Relaxed crystal structures

Y2Si4CN6 (P21/c), relaxed in r2SCAN:
{"group": "P2_1/c", "cell": {"a": 5.921, "b": 9.922, "c": 11.882, "beta": 119.63}, "sites": [["Y", "4e", 0.1562, 0.0875, 0.4185], ["Y", "4e", 0.1703, 0.066, 0.9053], ["Si", "4e", 0.1772, 0.2276, 0.659], ["Si", "4e", 0.2993, 0.706, 0.8238], ["Si", "4e", 0.3362, 0.7119, 0.5792], ["Si", "4e", 0.495, 0.5205, 0.2496], ["C", "4e", 0.4762, 0.7085, 0.2466], ["N", "4e", 0.0037, 0.2097, 0.0018], ["N", "4e", 0.0184, 0.2378, 0.2455], ["N", "4e", 0.2015, 0.054, 0.6371], ["N", "4e", 0.2603, 0.5361, 0.7788], ["N", "4e", 0.4405, 0.5441, 0.6016], ["N", "4e", 0.4614, 0.7155, 0.9901]]}

CaSb4Te7 (P-3m1), relaxed in r2SCAN:
{"group": "P-3m1", "cell": {"a": 4.34, "c": 25.061}, "sites": [["Ca", "1a", 0, 0, 0], ["Sb", "2d", "1/3", "2/3", 0.1571], ["Sb", "2d", "1/3", "2/3", 0.4213], ["Te", "1b", 0, 0, 0.5], ["Te", "2c", 0, 0, 0.223], ["Te", "2d", "1/3", "2/3", 0.6456], ["Te", "2d", "1/3", "2/3", 0.9234]]}

SrCa2WN4 (Pbca), relaxed in r2SCAN:
{"group": "Pbca", "cell": {"a": 9.284, "b": 11.32, "c": 10.15}, "sites": [["Sr", "8c", 0.1881, 0.118, 0.2221], ["Ca", "8c", 0.0284, 0.1018, 0.6216], ["Ca", "8c", 0.1322, 0.6395, 0.533], ["W", "8c", 0.1913, 0.1118, 0.8983], ["N", "8c", 0.0535, 0.0042, 0.8385], ["N", "8c", 0.1056, 0.2309, -0.0014], ["N", "8c", 0.1829, 0.5268, 0.0063], ["N", "8c", 0.2068, 0.6738, 0.7566]]}

In5SnSb3Te (P1), relaxed in r2SCAN:
{"group": "P1", "cell": {"a": 6.588, "b": 8.079, "c": 8.065, "alpha": 80.26, "beta": 65.87, "gamma": 65.92}, "sites": [["In", "1a", 0, 0, 0], ["In", "1a", 0.1776, 0.4054, 0.2013], ["In", "1a", 0.391, 0.8082, 0.3856], ["In", "1a", 0.6004, 0.1963, 0.5753], ["In", "1a", 0.7975, 0.616, 0.7841], ["Sn", "1a", 0.0484, 0.1042, 0.2901], ["Sb", "1a", 0.2479, 0.5053, 0.4901], ["Sb", "1a", 0.4364, 0.9043, 0.6897], ["Sb", "1a", 0.8437, 0.7048, 0.0883], ["Te", "1a", 0.6411, 0.3077, 0.8881]]}
